Relaxed structures from a DFT study of the reaction O-H* + SiH3(NSi2H6) → O-SiH2(NSi2H6)* + H2 (first ligand exchange) on α-cristobalite SiO2(101) with 4.9 single silanols per nm²

They can include metastable forms, forms that only their symmetry keeps from distorting, and reference structures, such as a clean host or a free molecule. Many lattices were held, and may come from another functional. Learned potentials proposed many of the starting structures, and made any amorphous part.

A slab (23 H, 1 N, 64 O and 35 Si atoms), relaxed in r2SCAN+rVV10 with the first 40 atoms held:
123
Lattice="12.8567 0 0 -2.0524 12.6918 0 0 0 25" pbc="T T F"
H 7.08 2.814 6
H 3.353 5.987 6
H -0.375 9.16 6
H 8.755 12.333 6
H 1.73 0.184 6.474
H 10.859 3.357 6.474
H 7.132 6.53 6.474
H 3.405 9.703 6.474
O 5.86 1.102 7.332
O 2.133 4.275 7.332
O 11.262 7.448 7.332
O 7.535 10.621 7.332
Si 6.589 2.542 7.355
Si 2.862 5.715 7.355
Si -0.866 8.888 7.355
Si 8.264 12.061 7.355
Si 2.254 0.295 7.843
O 9.267 0.518 7.774
Si 11.383 3.467 7.843
O 5.539 3.691 7.774
Si 7.656 6.64 7.843
O 1.812 6.864 7.774
Si 3.929 9.813 7.843
O 10.941 10.037 7.774
O 0 2.816 7.898
O 9.129 5.989 7.898
O 5.402 9.162 7.898
O 1.675 12.335 7.898
Si 5.232 0.017 8.345
O 2.383 1.84 8.29
Si 1.505 3.19 8.345
O 11.512 5.013 8.29
Si 10.634 6.363 8.345
O 7.785 8.186 8.29
Si 6.907 9.536 8.345
O 4.058 11.358 8.29
O 7.806 2.577 8.414
O 4.078 5.75 8.414
O 0.351 8.923 8.414
O 9.481 12.096 8.414
Si 9.108 1.721 8.848
O 10.408 2.677 8.864
Si 5.378 4.891 8.854
O 6.679 5.849 8.865
Si 1.65 8.065 8.853
O 2.955 9.019 8.867
Si 10.78 11.239 8.852
O -0.773 12.192 8.866
O 5.261 0.65 9.829
O 1.531 3.834 9.822
O 10.657 7.014 9.82
O 6.902 10.161 9.835
O 8.933 1.138 10.343
O 5.19 4.301 10.347
O 1.44 7.492 10.35
O 10.574 10.67 10.349
O 0.09 2.154 11.233
O 9.162 5.371 11.216
O 1.758 11.667 11.237
Si 4.588 0.397 11.269
Si 0.86 3.58 11.262
Si 9.971 6.774 11.254
O 5.467 8.531 11.32
Si 6.256 9.945 11.298
O 3.561 1.601 11.596
O -0.17 4.778 11.594
O 8.961 7.985 11.592
O 5.255 11.169 11.638
Si 9.415 1.393 11.867
Si 5.661 4.514 11.884
Si 1.923 7.679 11.886
Si 11.066 10.866 11.88
O 10.873 0.765 12.147
O 7.136 3.906 12.14
O 3.39 7.051 12.099
O -0.317 10.247 12.089
O 9.545 2.964 12.207
O 5.775 6.081 12.249
O 2.052 9.242 12.282
O -1.667 12.429 12.276
O 5.734 0.417 12.411
Si 12.425 1.125 12.381
O 2.021 3.604 12.389
Si 8.678 4.318 12.356
O 11.129 6.769 12.385
Si 4.924 7.446 12.406
O 7.438 9.982 12.405
Si 1.222 10.623 12.362
Si 3.337 2.729 12.741
Si -0.408 5.902 12.74
O 8.341 0.651 12.82
O 4.612 3.719 12.829
O 0.865 6.896 12.831
Si 8.746 9.097 12.754
O 10.034 10.072 12.836
Si 5.045 12.311 12.767
O -0.197 1.825 13.837
O 8.914 4.994 13.822
O 1.411 11.32 13.828
O 5.047 8.046 13.905
H 0.712 1.787 14.171
O 2.98 2.004 14.158
H 9.825 4.954 14.151
O -0.77 5.174 14.152
O 8.411 8.377 14.173
O 4.839 11.644 14.22
H 3.353 1.127 14.308
H -0.404 4.294 14.307
H 8.74 7.481 14.313
H 5.934 8.209 14.25
H 2.249 11.139 14.27
H 9.058 11.775 14.7
H 9.575 2.288 15.067
H 7.215 1.845 15.437
Si 5.555 11.465 15.69
H 6.116 10.101 15.789
Si 8.591 1.603 15.939
N 6.835 12.579 15.935
Si 8.49 12.046 16.041
H 11.317 0.443 16.685
H 4.462 11.673 16.667
H 8.578 10.815 16.86
H 8.715 2.159 17.308

A slab (23 H, 1 N, 64 O and 35 Si atoms), relaxed in r2SCAN+rVV10 with the first 40 atoms held:
123
Lattice="12.8567 0 0 -2.0524 12.6918 0 0 0 25" pbc="T T F"
H 7.08 2.814 6
H 3.353 5.987 6
H -0.375 9.16 6
H 8.755 12.333 6
H 1.73 0.184 6.474
H 10.859 3.357 6.474
H 7.132 6.53 6.474
H 3.405 9.703 6.474
O 5.86 1.102 7.332
O 2.133 4.275 7.332
O 11.262 7.448 7.332
O 7.535 10.621 7.332
Si 6.589 2.542 7.355
Si 2.862 5.715 7.355
Si -0.866 8.888 7.355
Si 8.264 12.061 7.355
Si 2.254 0.295 7.843
O 9.267 0.518 7.774
Si 11.383 3.467 7.843
O 5.539 3.691 7.774
Si 7.656 6.64 7.843
O 1.812 6.864 7.774
Si 3.929 9.813 7.843
O 10.941 10.037 7.774
O 0 2.816 7.898
O 9.129 5.989 7.898
O 5.402 9.162 7.898
O 1.675 12.335 7.898
Si 5.232 0.017 8.345
O 2.383 1.84 8.29
Si 1.505 3.19 8.345
O 11.512 5.013 8.29
Si 10.634 6.363 8.345
O 7.785 8.186 8.29
Si 6.907 9.536 8.345
O 4.058 11.358 8.29
O 7.806 2.577 8.414
O 4.078 5.75 8.414
O 0.351 8.923 8.414
O 9.481 12.096 8.414
Si 1.645 8.064 8.849
Si 10.78 11.24 8.847
Si 9.108 1.721 8.851
O 10.41 2.677 8.864
Si 5.378 4.894 8.855
O 6.681 5.848 8.866
O 2.954 9.015 8.87
O -0.771 12.192 8.866
O 1.555 3.84 9.817
O 10.652 7.019 9.817
O 6.942 10.15 9.837
O 5.245 0.609 9.851
O 1.396 7.478 10.335
O 10.57 10.668 10.34
O 8.933 1.152 10.351
O 5.185 4.341 10.363
O 0.149 2.109 11.191
Si 0.89 3.547 11.25
O 9.206 5.328 11.204
Si 4.639 0.369 11.328
Si 9.991 6.745 11.258
O 5.479 8.502 11.265
Si 6.295 9.905 11.293
O 1.796 11.646 11.359
O -0.166 4.717 11.589
O 8.975 7.938 11.634
O 5.296 11.129 11.625
O 3.62 1.579 11.669
Si 9.436 1.37 11.877
Si 5.673 4.538 11.897
Si 1.907 7.623 11.86
Si 11.08 10.852 11.864
O 3.384 6.984 11.995
O -0.317 10.185 12.044
O 10.913 0.757 12.1
O 7.146 3.923 12.115
Si 12.463 1.103 12.35
O 9.544 2.937 12.258
O 5.768 6.097 12.324
Si 4.89 7.455 12.346
O 2.044 9.172 12.301
O -1.62 12.409 12.272
O 5.816 0.401 12.435
O 2.045 3.579 12.381
Si 8.692 4.304 12.358
O 11.168 6.727 12.364
O 7.442 9.886 12.43
Si 1.213 10.555 12.402
Si -0.396 5.837 12.737
O 8.399 0.593 12.832
Si 3.369 2.739 12.77
O 0.892 6.818 12.835
Si 8.79 9.063 12.793
O 10.026 10.104 12.823
Si 5.106 12.248 12.787
O 4.638 3.737 12.85
O -0.172 1.83 13.796
O 8.88 5.013 13.814
O 4.986 8.23 13.779
O 1.356 11.155 13.898
O -0.749 5.105 14.148
H 0.724 1.77 14.159
O 2.994 2.094 14.219
H -0.467 4.186 14.245
H 9.784 5.039 14.16
O 4.928 11.552 14.234
H 8.436 7.463 14.307
O 8.696 8.389 14.261
H 5.117 10.608 14.291
H 4.461 7.878 14.507
H 3.579 1.422 14.581
H 11.502 8.07 14.567
H 2.756 7.418 15.163
H -1.449 10.378 15.339
Si 1.601 10.597 15.425
Si -0.96 9.01 15.632
N 0.783 9.116 15.719
H 3.035 10.32 15.657
H 0.775 6.556 16.229
Si 1.694 7.713 16.167
H 1.119 11.689 16.301
H 11.343 8.541 16.925
H 2.373 7.887 17.474

A slab (23 H, 1 N, 64 O and 35 Si atoms), relaxed in r2SCAN+rVV10 with the first 40 atoms held:
123
Lattice="12.8567 0 0 -2.0524 12.6918 0 0 0 25" pbc="T T F"
H 7.08 2.814 6
H 3.353 5.987 6
H -0.375 9.16 6
H 8.755 12.333 6
H 1.73 0.184 6.474
H 10.859 3.357 6.474
H 7.132 6.53 6.474
H 3.405 9.703 6.474
O 5.86 1.102 7.332
O 2.133 4.275 7.332
O 11.262 7.448 7.332
O 7.535 10.621 7.332
Si 6.589 2.542 7.355
Si 2.862 5.715 7.355
Si -0.866 8.888 7.355
Si 8.264 12.061 7.355
Si 2.254 0.294 7.843
O 9.266 0.518 7.774
Si 11.383 3.467 7.843
O 5.539 3.691 7.774
Si 7.656 6.64 7.843
O 1.812 6.864 7.774
Si 3.929 9.813 7.843
O 10.942 10.037 7.774
O 0 2.816 7.898
O 9.129 5.989 7.898
O 5.402 9.162 7.898
O 1.675 12.335 7.898
Si 5.232 0.017 8.345
O 2.383 1.84 8.29
Si 1.505 3.19 8.345
O 11.512 5.013 8.29
Si 10.634 6.363 8.345
O 7.785 8.186 8.29
Si 6.907 9.536 8.345
O 4.058 11.358 8.29
O 7.806 2.577 8.414
O 4.078 5.75 8.414
O 0.351 8.923 8.414
O 9.48 12.096 8.414
Si 10.776 11.239 8.85
Si 9.107 1.719 8.854
O 10.409 2.675 8.866
Si 5.38 4.894 8.853
O 6.682 5.849 8.866
Si 1.651 8.066 8.853
O 2.954 9.021 8.868
O -0.772 12.188 8.869
O 5.256 0.637 9.838
O 1.53 3.82 9.83
O 10.667 7.012 9.819
O 6.933 10.179 9.823
O 10.53 10.67 10.341
O 8.919 1.147 10.352
O 5.194 4.328 10.357
O 1.454 7.49 10.352
O 0.119 2.108 11.24
O 9.228 5.305 11.203
O 5.481 8.497 11.218
Si 4.615 0.386 11.297
Si 0.875 3.542 11.274
Si 9.997 6.731 11.253
Si 6.266 9.916 11.264
O 1.754 11.67 11.26
O 3.605 1.599 11.647
O -0.161 4.732 11.625
O 8.961 7.917 11.602
O 5.246 11.114 11.616
Si 9.404 1.345 11.887
Si 5.681 4.535 11.89
Si 1.931 7.678 11.889
Si 11.043 10.828 11.866
O -0.341 10.184 12
O 10.877 0.727 12.116
O 7.154 3.925 12.13
O 3.411 7.082 12.118
O 9.529 2.909 12.279
O 5.792 6.098 12.284
O 2.027 9.238 12.302
Si 1.178 10.611 12.339
O -1.67 12.379 12.303
O 5.77 0.384 12.427
Si 12.425 1.083 12.379
O 2.036 3.576 12.401
Si 8.704 4.292 12.363
O 11.16 6.745 12.376
Si 4.952 7.474 12.367
O 7.43 9.917 12.388
Si -0.385 5.878 12.75
Si 8.739 9.041 12.75
O 8.354 0.567 12.832
Si 3.371 2.743 12.772
O 4.637 3.746 12.839
O 0.894 6.865 12.831
O 10.02 10.028 12.831
Si 5.056 12.228 12.784
O -0.223 1.786 13.836
O 8.934 5.014 13.81
O 5.146 8.193 13.82
O 1.314 11.303 13.791
H 0.659 1.693 14.224
O 3.027 2.084 14.22
H 9.838 4.964 14.155
O -0.747 5.184 14.181
H 6.046 8.179 14.177
O 8.399 8.319 14.169
H 4.861 10.555 14.249
O 4.877 11.52 14.228
H 8.715 7.414 14.286
H -0.37 4.312 14.353
H 3.621 1.412 14.571
H -1.176 8.26 14.592
Si 1.316 10.897 15.383
H 10.189 11.367 15.406
H 2.274 9.792 15.597
H 1.172 0.221 15.94
Si -0.702 8.709 15.923
N -0.241 10.39 15.903
H 1.71 12.131 16.098
Si -1.465 11.582 16.243
H 0.455 7.881 16.328
H 11.041 8.555 16.891
H -1.863 11.54 17.67

A slab (23 H, 1 N, 64 O and 35 Si atoms), relaxed in r2SCAN+rVV10 with the first 40 atoms held:
123
Lattice="12.8567 0 0 -2.0524 12.6918 0 0 0 25" pbc="T T F"
H 7.08 2.814 6
H 3.353 5.987 6
H -0.375 9.16 6
H 8.755 12.333 6
H 1.73 0.184 6.474
H 10.859 3.357 6.474
H 7.132 6.53 6.474
H 3.405 9.703 6.474
O 5.86 1.102 7.332
O 2.133 4.275 7.332
O 11.262 7.448 7.332
O 7.535 10.621 7.332
Si 6.589 2.542 7.355
Si 2.862 5.715 7.355
Si -0.866 8.888 7.355
Si 8.264 12.061 7.355
Si 2.254 0.294 7.843
O 9.266 0.518 7.774
Si 11.383 3.467 7.843
O 5.539 3.691 7.774
Si 7.656 6.64 7.843
O 1.812 6.864 7.774
Si 3.929 9.813 7.843
O 10.942 10.037 7.774
O 0 2.816 7.898
O 9.129 5.989 7.898
O 5.402 9.162 7.898
O 1.675 12.335 7.898
Si 5.232 0.017 8.345
O 2.383 1.84 8.29
Si 1.505 3.19 8.345
O 11.512 5.013 8.29
Si 10.634 6.363 8.345
O 7.785 8.186 8.29
Si 6.907 9.536 8.345
O 4.058 11.358 8.29
O 7.806 2.577 8.414
O 4.078 5.75 8.414
O 0.351 8.923 8.414
O 9.48 12.096 8.414
Si 10.776 11.239 8.85
Si 9.107 1.719 8.854
O 10.409 2.675 8.866
Si 5.379 4.893 8.854
O 6.682 5.848 8.866
Si 1.65 8.065 8.854
O 2.953 9.021 8.868
O -0.772 12.188 8.868
O 5.257 0.637 9.838
O 1.532 3.823 9.828
O 10.666 7.009 9.82
O 6.931 10.178 9.823
O 10.532 10.672 10.342
O 8.92 1.15 10.353
O 5.193 4.33 10.358
O 1.454 7.489 10.352
O 0.119 2.111 11.234
O 9.226 5.307 11.205
O 5.482 8.495 11.22
Si 4.614 0.386 11.296
Si 0.876 3.544 11.271
Si 9.996 6.731 11.255
Si 6.265 9.915 11.264
O 1.755 11.669 11.26
O 3.603 1.598 11.645
O -0.162 4.733 11.619
O 8.963 7.921 11.604
O 5.244 11.112 11.616
Si 9.405 1.346 11.887
Si 5.679 4.534 11.892
Si 1.93 7.676 11.889
Si 11.044 10.831 11.867
O -0.341 10.187 12.005
O 10.88 0.732 12.116
O 7.152 3.922 12.128
O 3.41 7.081 12.12
O 9.527 2.909 12.281
O 5.79 6.096 12.289
O 2.026 9.236 12.302
Si 1.18 10.611 12.34
O -1.671 12.383 12.304
O 5.77 0.386 12.425
Si 12.427 1.088 12.377
O 2.036 3.578 12.398
Si 8.701 4.292 12.365
O 11.158 6.742 12.38
Si 4.952 7.474 12.369
O 7.43 9.92 12.387
Si -0.386 5.874 12.75
O 8.355 0.565 12.829
Si 3.368 2.74 12.77
O 4.636 3.741 12.84
O 0.891 6.865 12.832
Si 8.739 9.045 12.751
O 10.02 10.032 12.833
Si 5.055 12.228 12.783
O -0.215 1.797 13.831
O 8.927 5.011 13.813
O 5.146 8.195 13.821
O 1.322 11.299 13.795
H 0.671 1.707 14.213
O 3.019 2.074 14.214
H 9.831 4.963 14.158
O -0.738 5.169 14.178
H 6.047 8.18 14.176
O 8.391 8.326 14.169
H 4.861 10.554 14.245
O 4.874 11.519 14.226
H -0.385 4.282 14.324
H 8.726 7.431 14.302
H 3.59 1.371 14.541
H -1.273 8.183 14.695
Si 1.374 10.846 15.374
H 2.375 9.771 15.54
H 10.195 11.095 15.612
H 1.131 0.079 15.847
Si -0.579 8.589 15.942
N -0.155 10.279 15.911
H 0.65 7.782 16.106
H 1.738 12.075 16.113
Si -1.395 11.439 16.3
H 11.35 8.365 17.079
H -1.641 11.485 17.762
